Relaxed structures: I4/mmm In(110) on F-43m GaAs(110)

6 cells of In(110) on 3 of GaAs(110), with [1-11] along [1-1-2]; the film is strained by +4.2% and −1.9% in the plane and −1.8% along its normal. The learned potential PET-MAD placed the film on the substrate, for up to three pairs of terminations. DFT then relaxed up to 6 Å on each side of the interface, with the rest of the substrate held and the rest of the film rigid, and the same atoms of each slab alone.

The interface (As36Ga36In30), relaxed in r2SCAN+rVV10:
102
Lattice="3.9949 5.6497 0 -7.9899 5.6497 0 0 0 48" pbc="T T F"
As -0.008 1.229 7.087
As -4.003 6.878 7.087
As -0.008 6.878 7.087
Ga -2.005 2.421 7.756
Ga -6 8.071 7.756
Ga -2.005 8.071 7.756
Ga -0.001 0.015 9.24
Ga -3.996 5.665 9.24
Ga -0.001 5.665 9.24
As -5.995 4.246 9.34
As -2 4.246 9.34
As 1.995 4.246 9.34
As -0.001 1.387 11.306
Ga -1.998 2.811 11.337
As -3.996 7.037 11.306
As -0.001 7.037 11.306
Ga -5.993 8.46 11.337
Ga -1.998 8.46 11.337
Ga 0 0 13.319
As -5.992 4.237 13.319
As -1.998 4.237 13.319
As 1.998 4.237 13.319
Ga -3.995 5.65 13.319
Ga 0 5.65 13.319
As 0 1.412 15.317
Ga -1.998 2.825 15.317
Ga 1.998 2.825 15.317
As -3.995 7.062 15.317
As 0 7.062 15.317
Ga -1.998 8.475 15.317
Ga 0 0 17.314
As -5.992 4.237 17.314
As -1.998 4.237 17.314
As 1.998 4.237 17.314
Ga -3.995 5.65 17.314
Ga 0 5.65 17.314
As 0 1.412 19.312
Ga -1.998 2.825 19.312
Ga 1.998 2.825 19.312
As -3.995 7.062 19.312
As 0 7.062 19.312
Ga -1.998 8.475 19.312
Ga 0 0 21.309
As -5.992 4.237 21.309
As -1.998 4.237 21.309
As 1.998 4.237 21.309
Ga -3.995 5.65 21.309
Ga 0 5.65 21.309
As 0 1.412 23.307
Ga -1.998 2.825 23.307
Ga 1.998 2.825 23.307
As -3.995 7.062 23.307
As 0 7.062 23.307
Ga -1.998 8.475 23.307
As -5.977 4.23 25.318
As -2 4.221 25.29
As 1.993 4.234 25.307
Ga -3.984 5.643 25.288
Ga -0.009 5.64 25.303
Ga -3.986 11.282 25.305
Ga -2.005 2.762 27.242
As -3.974 7.099 27.245
As 0 1.381 27.308
As -0.004 7.021 27.324
Ga -6.001 8.444 27.283
Ga -1.965 8.475 27.327
As -2.019 4.19 29.187
Ga -3.952 5.689 29.21
As 2.022 4.174 29.299
As -5.966 4.295 29.306
Ga 0.012 5.543 29.291
Ga 3.982 5.654 29.345
In -3.53 6.926 31.548
In -2.367 3.034 31.572
In -0.201 1.05 31.781
In 2.035 3.105 31.758
In -0.415 6.304 31.803
In -1.368 9.263 31.826
In -5.843 6.117 33.727
In -3.703 9.092 33.832
In -2.712 5.153 33.875
In 1.939 5.612 33.855
In -0.115 3.19 33.99
In -0.446 7.861 34.376
In 0.505 0.803 36.398
In -2.158 2.687 36.398
In 2.503 3.628 36.398
In -4.822 4.57 36.398
In -0.161 5.511 36.398
In -2.824 7.395 36.398
In 0.173 3.152 38.691
In -2.49 5.035 38.691
In 2.171 5.977 38.691
In -5.153 6.918 38.691
In -0.493 7.86 38.691
In -3.156 9.743 38.691
In 0.506 0.802 40.985
In -2.157 2.685 40.985
In 2.504 3.627 40.985
In -4.82 4.569 40.985
In -0.16 5.51 40.985
In -2.823 7.393 40.985

The strained slab of I4/mmm In(110) alone (In30), relaxed in r2SCAN+rVV10:
30
Lattice="3.9949 5.6497 0 -7.9899 5.6497 0 0 0 22.4" pbc="T T F"
In 0.358 0.666 6.37
In -2.3 2.56 6.365
In 2.361 3.506 6.363
In -4.976 4.428 6.364
In -0.31 5.369 6.372
In -2.956 7.275 6.358
In 0.071 2.994 8.718
In -2.604 4.886 8.709
In 2.064 5.825 8.71
In -5.256 6.771 8.695
In -0.591 7.702 8.712
In -3.26 9.585 8.722
In -2.115 2.437 11.211
In -4.778 4.32 11.211
In -0.117 5.262 11.211
In -7.441 6.203 11.211
In -2.78 7.145 11.211
In -5.444 9.028 11.211
In 0.217 2.902 13.505
In -2.446 4.785 13.505
In 2.214 5.727 13.505
In -5.11 6.669 13.505
In -0.449 7.61 13.505
In -3.112 9.493 13.505
In -2.113 2.436 15.799
In -4.777 4.319 15.799
In -0.116 5.26 15.799
In -7.44 6.202 15.799
In -2.779 7.144 15.799
In -5.442 9.027 15.799
